Relaxed structures: CuCo2Te4

In CuCo2Te4, one Te atom in 16 was replaced by P, Br or Sb. All runs used one cell of 28 atoms, in which the atoms and the lattice relaxed.

CuCo2Te4 (I41/amd), relaxed in HSE06:
{"group": "I4_1/amd", "origin": 2, "cell": {"a": 7.56, "c": 10.714}, "sites": [["Co", "8d", 0, 0, 0.5], ["Cu", "4a", 0, 0.25, 0.875], ["Te", "16h", 0, 0.025, 0.2629]]}

P substituting for Te in CuCo2Te4 (I41/amd), 1 in 16, relaxed in r2SCAN:
28
Lattice="-0.0179 -5.3228 -5.3228 0 -5.3034 5.3034 -10.6095 -0.018 -0.018" pbc="T T T"
Te -1.243 -4.103 -4.103
Co -9.314 -4.013 -4.013
Te -6.78 -3.877 -3.877
Cu -7.98 -7.983 -2.68
Cu -2.427 -2.433 -2.433
Te -1.458 -6.821 -1.518
Te -9.208 -3.869 -1.481
Te -6.806 -1.467 -1.467
Co -3.965 -6.663 -1.36
Co -6.645 -3.983 -1.347
Co -9.443 -1.345 -1.345
Te -6.502 -6.524 -1.221
Te -4.069 -4.093 -1.237
P -1.122 -1.097 -1.097
Cu -0.035 -5.362 -0.059
Cu -5.34 -0.021 -0.021
Te -4.069 -6.541 1.21
Te -6.511 -4.125 1.179
Co -1.329 -1.329 1.177
Te -9.43 -1.218 1.168
Co -6.645 -6.65 1.32
Co -3.984 -4.005 1.298
Te -9.208 -6.785 1.435
Te -1.451 -3.889 1.414
Te -3.85 -1.47 1.403
Te -3.85 -3.9 3.834
Co -1.329 -4.126 3.974
Te -9.43 -4.135 4.085

P substituting for Te in CuCo2Te4 (I41/amd), 1 in 16, relaxed in PBEsol:
28
Lattice="-0.0349 -5.2684 -5.2684 0 -5.2384 5.2384 -10.4808 -0.035 -0.035" pbc="T T T"
Te -1.243 -4.064 -4.064
Co -9.212 -3.983 -3.983
Te -6.712 -3.842 -3.842
Cu -7.893 -7.902 -2.664
Cu -2.411 -2.416 -2.416
Te -1.451 -6.761 -1.522
Te -9.102 -3.834 -1.483
Te -6.74 -1.463 -1.463
Co -3.928 -6.599 -1.36
Co -6.573 -3.949 -1.346
Co -9.343 -1.34 -1.34
Te -6.43 -6.456 -1.218
Te -4.031 -4.062 -1.236
P -1.12 -1.089 -1.089
Cu -0.046 -5.311 -0.073
Cu -5.28 -0.033 -0.033
Te -6.431 -4.09 1.148
Te -9.311 -1.208 1.144
Te -4.031 -6.474 1.176
Co -1.311 -1.317 1.156
Co -6.573 -6.584 1.29
Co -3.94 -3.967 1.272
Te -9.102 -6.722 1.404
Te -1.437 -3.844 1.394
Te -3.801 -1.464 1.382
Te -3.801 -3.856 3.774
Co -1.311 -4.083 3.922
Te -9.311 -4.094 4.03

P substituting for Te in CuCo2Te4 (I41/amd), 1 in 16, relaxed in HSE06:
28
Lattice="0.009 -5.3128 -5.3128 0 -5.3071 5.3071 -10.6115 0.0089 0.0089" pbc="T T T"
Te -1.222 -4.105 -4.105
Co -9.3 -3.989 -3.989
Te -6.771 -3.854 -3.854
Cu -2.404 -2.418 -2.418
Te -1.451 -6.815 -1.507
Te -9.183 -3.845 -1.462
Te -6.805 -1.457 -1.457
Co -3.955 -6.645 -1.338
Co -6.63 -3.969 -1.33
Co -9.403 -1.325 -1.325
Te -6.483 -6.503 -1.196
Te -4.061 -4.083 -1.214
P -1.091 -1.06 -1.06
Cu -0.017 -5.349 -0.042
Cu -5.337 -0.003 -0.003
Te -4.061 -6.521 1.224
Te -6.5 -4.114 1.193
Co -1.335 -1.327 1.214
Te -9.45 -1.199 1.176
Co -6.63 -6.637 1.338
Co -3.979 -3.992 1.315
Te -1.452 -3.877 1.43
Te -3.852 -1.464 1.425
Te -9.183 -6.769 1.463
Cu -7.974 -2.652 2.655
Te -3.852 -3.882 3.843
Co -1.335 -4.093 3.98
Te -9.45 -4.131 4.108

Br substituting for Te in CuCo2Te4 (I41/amd), 1 in 16, relaxed in r2SCAN:
28
Lattice="-0.0125 -5.3705 -5.3705 0 -5.3372 5.3372 -10.6925 -0.0125 -0.0125" pbc="T T T"
Te -9.481 -6.574 -4.165
Te -1.205 -4.15 -4.15
Co -1.345 -6.705 -4.028
Co -9.34 -4.031 -4.031
Te -6.811 -3.906 -3.906
Cu -8.023 -8.041 -2.703
Cu -2.68 -2.701 -2.701
Te -1.475 -6.863 -1.525
Te -9.231 -3.896 -1.489
Te -6.844 -1.484 -1.484
Co -1.345 -9.365 -1.367
Co -4.017 -6.703 -1.366
Co -6.687 -4.029 -1.357
Co -9.356 -1.345 -1.345
Te -9.481 -9.503 -1.237
Te -6.558 -6.569 -1.232
Te -4.138 -4.152 -1.215
Br -1.248 -1.243 -1.243
Cu -0.02 -5.37 -0.032
Cu -5.364 -0.013 -0.013
Te -4.138 -6.552 1.185
Te -6.56 -4.146 1.191
Co -6.687 -6.694 1.308
Co -4.022 -4.009 1.328
Te -9.231 -6.826 1.441
Te -1.461 -3.882 1.455
Te -3.893 -1.471 1.459
Te -3.893 -3.879 3.866

Br substituting for Te in CuCo2Te4 (I41/amd), 1 in 16, relaxed in PBEsol:
28
Lattice="-0.0164 -5.3035 -5.3035 0 -5.272 5.272 -10.5585 -0.0164 -0.0164" pbc="T T T"
Te -9.374 -6.495 -4.122
Te -1.193 -4.1 -4.1
Co -1.334 -6.62 -3.985
Co -9.228 -3.985 -3.985
Te -6.733 -3.858 -3.858
Cu -7.926 -7.944 -2.672
Cu -2.62 -2.637 -2.637
Te -1.467 -6.784 -1.512
Te -9.117 -3.848 -1.478
Te -6.767 -1.476 -1.476
Co -1.334 -9.257 -1.348
Co -3.967 -6.622 -1.35
Co -6.604 -3.982 -1.345
Co -9.252 -1.332 -1.332
Te -9.374 -9.394 -1.223
Te -6.474 -6.488 -1.216
Te -4.088 -4.103 -1.199
Br -1.22 -1.211 -1.211
Cu -0.025 -5.309 -0.038
Cu -5.302 -0.021 -0.021
Te -4.088 -6.471 1.169
Te -6.475 -4.104 1.168
Co -6.604 -6.617 1.29
Co -3.972 -3.962 1.31
Te -9.117 -6.75 1.424
Te -1.449 -3.832 1.44
Te -3.841 -1.459 1.44
Te -3.841 -3.832 3.813

Br substituting for Te in CuCo2Te4 (I41/amd), 1 in 16, relaxed in HSE06:
28
Lattice="-0.0053 -5.3788 -5.3788 0 -5.3212 5.3212 -10.6972 -0.0054 -0.0054" pbc="T T T"
Te -9.481 -6.567 -4.173
Te -1.191 -4.164 -4.164
Co -9.341 -4.031 -4.031
Te -3.896 -6.847 -3.912
Te -6.818 -3.898 -3.898
Cu -8.01 -8.032 -2.711
Cu -2.677 -2.711 -2.711
Te -1.468 -6.88 -1.558
Te -3.896 -9.233 -1.526
Te -9.218 -3.889 -1.494
Te -6.866 -1.475 -1.475
Co -4.011 -6.699 -1.377
Co -6.688 -4.015 -1.353
Co -9.381 -1.341 -1.341
Te -9.481 -9.494 -1.245
Te -6.543 -6.553 -1.232
Te -4.149 -4.155 -1.215
Br -1.222 -1.224 -1.224
Cu -0.027 -5.372 -0.051
Cu -5.367 -0.003 -0.003
Te -4.149 -6.536 1.166
Te -6.551 -4.132 1.19
Co -6.688 -6.674 1.306
Co -4.02 -4 1.321
Co -1.332 -1.337 1.309
Te -9.218 -6.815 1.432
Te -1.466 -3.879 1.443
Co -1.332 -4.012 3.984

Sb substituting for Te in CuCo2Te4 (I41/amd), 1 in 16, relaxed in r2SCAN:
28
Lattice="-0.0149 -5.3568 -5.3568 0 -5.3405 5.3405 -10.683 -0.0149 -0.0149" pbc="T T T"
Cu -5.356 -5.36 -5.36
Te -1.226 -4.163 -4.163
Co -1.349 -6.7 -4.003
Co -9.369 -4.035 -4.035
Te -6.82 -3.895 -3.895
Cu -8.029 -8.034 -2.694
Cu -2.67 -2.683 -2.683
Te -9.246 -3.884 -1.492
Te -6.779 -1.479 -1.479
Co -1.349 -9.343 -1.359
Te -1.469 -6.789 -1.449
Co -4.004 -6.693 -1.352
Co -6.687 -4.015 -1.352
Co -9.338 -1.355 -1.355
Te -6.561 -6.566 -1.226
Te -4.138 -4.148 -1.222
Sb -1.219 -1.209 -1.209
Cu -10.682 -5.358 -0.018
Te -4.138 -6.563 1.192
Te -6.559 -4.151 1.19
Te -9.487 -1.226 1.178
Co -6.687 -6.692 1.325
Co -4.012 -4.023 1.318
Te -3.865 -1.478 1.446
Te -9.246 -6.833 1.457
Te -1.471 -3.884 1.456
Te -3.865 -3.894 3.863
Te -9.487 -4.163 4.115

Sb substituting for Te in CuCo2Te4 (I41/amd), 1 in 16, relaxed in PBEsol:
28
Lattice="-0.0136 -5.296 -5.296 0 -5.2799 5.2799 -10.5569 -0.0136 -0.0136" pbc="T T T"
Cu -5.289 -5.298 -5.298
Te -1.208 -4.119 -4.119
Co -1.33 -6.623 -3.954
Co -9.255 -3.989 -3.989
Te -6.741 -3.846 -3.846
Cu -7.933 -7.942 -2.662
Cu -2.645 -2.658 -2.658
Te -9.132 -3.835 -1.478
Te -6.702 -1.464 -1.464
Te -1.452 -6.714 -1.434
Co -1.33 -9.234 -1.343
Co -3.957 -6.618 -1.338
Co -6.609 -3.969 -1.336
Co -9.224 -1.336 -1.336
Te -6.479 -6.487 -1.207
Te -4.094 -4.107 -1.205
Sb -1.205 -1.196 -1.196
Cu -10.553 -5.293 -0.013
Te -4.094 -6.485 1.173
Te -6.48 -4.107 1.173
Te -9.376 -1.207 1.164
Co -6.609 -6.616 1.311
Co -3.968 -3.978 1.302
Te -9.132 -6.758 1.445
Te -1.457 -3.836 1.444
Te -3.818 -1.465 1.436
Te -3.818 -3.844 3.815
Te -9.376 -4.116 4.073

Sb substituting for Te in CuCo2Te4 (I41/amd), 1 in 16, relaxed in HSE06:
28
Lattice="-0.0187 -5.3469 -5.3469 0 -5.3457 5.3457 -10.6804 -0.0187 -0.0187" pbc="T T T"
Cu -5.36 -5.354 -5.354
Te -1.219 -4.159 -4.159
Co -1.355 -6.69 -3.987
Co -9.369 -4.032 -4.032
Te -6.829 -3.886 -3.886
Cu -8.035 -8.03 -2.685
Cu -2.675 -2.679 -2.679
Te -9.239 -3.878 -1.496
Te -6.781 -1.489 -1.489
Te -1.486 -6.791 -1.445
Co -9.325 -1.359 -1.359
Co -1.355 -9.332 -1.344
Co -4.011 -6.688 -1.342
Co -6.685 -4.016 -1.35
Te -6.558 -6.56 -1.214
Te -4.142 -4.148 -1.208
Sb -1.217 -1.196 -1.196
Cu -10.678 -5.362 -0.016
Te -4.142 -6.554 1.198
Te -6.55 -4.162 1.184
Te -9.493 -1.226 1.167
Co -6.685 -6.696 1.33
Co -4.01 -4.022 1.324
Te -9.239 -6.841 1.468
Te -1.478 -3.875 1.471
Te -3.858 -1.486 1.451
Te -3.858 -3.895 3.86
Te -9.493 -4.179 4.12
